Relaxed structures from a DFT study of the aqueous cleavage of the Si-N bond of Si(CH2SiH3)(OH)2-NHSiH3 (a cluster model of SiCN) by H3PO4; 3 further explicit waters

They can include metastable forms and fragments. Learned potentials proposed many of the starting structures.

The reactants' complex (1 C, 20 H, 1 N, 9 O, 1 P and 3 Si atoms, singlet), relaxed in B3LYP-D4 in a continuum of water:
35
pbc="F F F"
O -0.923 0.141 -1.416
Si -1.48 0.04 0.103
O -0.981 -1.228 0.98
C -3.308 0.165 0.128
Si -4.272 -1.314 -0.521
N -0.731 1.518 0.925
Si -0.967 3.177 0.192
O 3.879 -0.111 -0.509
P 2.586 0.79 -0.671
O 3.185 2.156 -1.251
O 1.676 0.244 -1.743
O 1.947 1.03 0.68
O 1.457 -1.23 2.067
O 3.204 -2.5 0.316
O 1.455 -2.521 -1.817
H 0.067 0.193 -1.578
H -0.076 -1.28 1.398
H -3.612 1.046 -0.465
H -3.631 0.346 1.169
H -5.728 -1.026 -0.476
H -3.893 -1.61 -1.926
H -4.004 -2.519 0.304
H 0.321 1.346 0.919
H -2.407 3.328 -0.086
H -0.15 3.189 -1.033
H -0.487 4.141 1.201
H -0.997 1.531 1.92
H 3.715 2.662 -0.612
H 1.733 -0.352 1.698
H 0.543 -2.715 -1.55
H 1.501 -1.151 3.032
H 3.681 -1.051 -0.171
H 2.626 -2.224 1.062
H 1.502 -1.536 -1.847
H 2.569 -2.676 -0.421

The products' complex (1 C, 20 H, 1 N, 9 O, 1 P and 3 Si atoms, singlet), relaxed in B3LYP-D4 in a continuum of water:
35
pbc="F F F"
O 0.317 2.519 -1.4
Si 1.104 1.101 -1.243
O 1.544 0.933 0.336
C 2.525 1.018 -2.408
Si 3.332 -0.662 -2.625
N -1.574 -0.807 2.417
Si -3.391 -0.629 2.317
O -1.586 -1.878 -2.3
P -1.125 -1.005 -1.037
O -0.614 -1.91 0.059
O -2.273 -0.114 -0.685
O 0.093 -0.168 -1.625
O 1.842 -1.595 1.112
O -1.9 2.457 0.116
O -0.271 1.673 2.268
H -0.521 2.619 -0.865
H 0.971 -1.838 0.704
H 3.294 1.734 -2.067
H 2.188 1.36 -3.403
H 2.407 -1.607 -3.3
H 4.561 -0.544 -3.452
H 3.713 -1.247 -1.313
H -1.279 -1.363 3.23
H -3.884 -1.735 1.48
H -3.673 0.705 1.769
H -3.863 -0.752 3.711
H -1.083 0.12 2.483
H 2.513 -2.05 0.581
H -1.462 2.339 0.984
H 0.472 1.482 1.645
H -1.179 -1.28 1.561
H -2.132 1.534 -0.156
H 1.763 0.01 0.654
H 0.119 2.138 3.023
H -0.947 -2.558 -2.572

An intermediate (1 C, 20 H, 1 N, 9 O, 1 P and 3 Si atoms, singlet), relaxed in B3LYP-D4 in a continuum of water:
35
pbc="F F F"
O -0.877 -1.509 -0.796
Si -0.162 0.01 -0.71
O 1.136 0.393 -1.667
C -1.029 1.345 0.263
Si -0.017 2.908 0.45
N -1.239 0.551 -2.446
Si -0.553 -0.021 -4.005
O 0.857 -0.572 0.61
P 1.5 -0.658 1.994
O 1.399 -2.184 2.418
O 2.914 -0.2 2.049
O 0.632 0.166 3.023
O 3.648 0.368 -0.545
O -1.008 -2.895 1.537
O -1.765 -0.868 3.253
H -1.625 -1.653 -1.391
H 2.03 0.342 -1.247
H -1.227 0.961 1.275
H -2 1.621 -0.177
H 1.346 2.615 0.961
H 0.125 3.601 -0.858
H -0.666 3.855 1.396
H -2.228 0.291 -2.345
H -1.656 -0.072 -4.995
H -0.005 -1.378 -3.816
H 0.47 0.943 -4.448
H -1.248 1.577 -2.447
H 0.527 -2.597 2.143
H 3.472 0.21 0.415
H -2.445 -0.316 2.837
H -0.317 -0.172 3.132
H -1.658 -1.643 2.651
H -1.352 -3.795 1.438
H 4.028 1.258 -0.589
H -1.006 -2.484 0.635

A reactant or product on its own (1 C, 9 H, 6 O, 1 P and 2 Si atoms, singlet), relaxed in B3LYP-D4 in a continuum of water:
19
pbc="F F F"
O -0.904 1.953 2.843
P -1.197 1.034 1.735
O -2.597 1.364 1.075
O -1.206 -0.506 2.117
O -0.145 1.05 0.576
Si -0.066 0.42 -0.976
O 0.775 1.468 -1.896
O -1.67 0.366 -1.343
C 0.803 -1.189 -0.974
Si 2.443 -1.252 -0.058
H -2.701 0.971 0.178
H -1.801 -0.747 2.848
H 0.468 2.381 -2.011
H -1.998 -0.056 -2.151
H 0.135 -1.944 -0.525
H 0.979 -1.492 -2.022
H 3.382 -0.231 -0.588
H 3.063 -2.592 -0.218
H 2.237 -0.997 1.39
